Relaxed crystal structures

Na2Rh3PdB4 (C2), relaxed in r2SCAN:
{"group": "C2", "cell": {"a": 5.848, "b": 10.521, "c": 5.42, "beta": 122.36}, "sites": [["Na", "2a", 0, 0, 0], ["Na", "2b", 0, 0.2548, 0.5], ["Pd", "2a", 0, 0.3699, 0], ["Rh", "2a", 0, 0.6289, 0], ["Rh", "2b", 0, 0.618, 0.5], ["Rh", "2b", 0, 0.8788, 0.5], ["B", "4c", 0.3028, 0.0074, 0.6349], ["B", "4c", 0.3297, 0.2455, 0.1565]]}

Na2RuRh3B4 (C2), relaxed in r2SCAN:
{"group": "C2", "cell": {"a": 6.13, "b": 10.012, "c": 5.479, "beta": 123.29}, "sites": [["Na", "2a", 0, 0, 0], ["Na", "2b", 0, 0.2463, 0.5], ["Ru", "2a", 0, 0.3665, 0], ["Rh", "2a", 0, 0.6378, 0], ["Rh", "2b", 0, 0.6128, 0.5], ["Rh", "2b", 0, 0.8831, 0.5], ["B", "4c", 0.3237, -0.0014, 0.6521], ["B", "4c", 0.3147, 0.2489, 0.1438]]}

CaRh2B (P6222), relaxed in r2SCAN:
{"group": "P6_222", "cell": {"a": 5.355, "c": 7.449}, "sites": [["Ca", "3c", 0.5, 0, 0], ["Rh", "6i", 0.1466, 0.2932, 0], ["B", "3d", 0.5, 0, 0.5]]}

KRh2B2 (Fddd), relaxed in r2SCAN:
{"group": "Fddd", "origin": 2, "cell": {"a": 6.136, "b": 9.385, "c": 10.435}, "sites": [["K", "8a", 0.125, 0.125, 0.125], ["Rh", "16g", 0.125, 0.125, 0.4923], ["B", "16f", 0.125, 0.456, 0.125]]}

NaYRh4B4 (F222), relaxed in r2SCAN:
{"group": "F222", "cell": {"a": 5.913, "b": 9.122, "c": 10.431}, "sites": [["Na", "4a", 0, 0, 0], ["Y", "4c", 0.25, 0.25, 0.25], ["Rh", "8g", 0, 0, 0.3704], ["Rh", "8h", 0.25, 0.25, 0.6181], ["B", "8f", 0, 0.3201, 0], ["B", "8i", 0.25, 0.5732, 0.25]]}

LiLaRh4B4 (F222), relaxed in PBE:
{"group": "F222", "cell": {"a": 6.011, "b": 9.155, "c": 10.514}, "sites": [["Li", "4a", 0, 0, 0], ["La", "4c", 0.25, 0.25, 0.25], ["Rh", "8g", 0, 0, 0.3714], ["Rh", "8h", 0.25, 0.25, 0.6157], ["B", "8f", 0, 0.3183, 0], ["B", "8i", 0.25, 0.5764, 0.25]]}

Y3Rh8B8 (C222), relaxed in PBE:
{"group": "C222", "cell": {"a": 5.914, "b": 9.122, "c": 10.522}, "sites": [["Y", "2c", 0.5, 0, 0.5], ["Y", "4k", 0.25, 0.25, 0.2271], ["Rh", "4i", 0, 0, 0.3702], ["Rh", "4j", 0, 0.5, 0.8709], ["Rh", "4k", 0.25, 0.25, 0.6226], ["Rh", "4k", 0.25, 0.25, 0.8845], ["B", "4g", 0, 0.3205, 0], ["B", "4h", 0, 0.8196, 0.5], ["B", "8l", 0.2622, 0.5715, 0.2428]]}

LiYRh4B4 (F222), relaxed in PBE:
{"group": "F222", "cell": {"a": 5.91, "b": 9.072, "c": 10.453}, "sites": [["Li", "4a", 0, 0, 0], ["Y", "4c", 0.25, 0.25, 0.25], ["Rh", "8g", 0, 0, 0.3712], ["Rh", "8h", 0.25, 0.25, 0.6176], ["B", "8f", 0, 0.317, 0], ["B", "8i", 0.25, 0.572, 0.25]]}

LiGdRh4B4 (F222), relaxed in r2SCAN:
{"group": "F222", "cell": {"a": 5.936, "b": 9.037, "c": 10.374}, "sites": [["Li", "4a", 0, 0, 0], ["Gd", "4c", 0.25, 0.25, 0.25], ["Rh", "8g", 0, 0, 0.3709], ["Rh", "8h", 0.25, 0.25, 0.6168], ["B", "8f", 0, 0.3163, 0], ["B", "8i", 0.25, 0.5729, 0.25]]}

NaYRh6B4 (P6/mmm), relaxed in r2SCAN:
{"group": "P6/mmm", "cell": {"a": 5.543, "c": 5.779}, "sites": [["Y", "1a", 0, 0, 0], ["Na", "1b", 0, 0, 0.5], ["Rh", "6i", 0.5, 0, 0.2514], ["B", "2c", "1/3", "2/3", 0], ["B", "2d", "1/3", "2/3", 0.5]]}
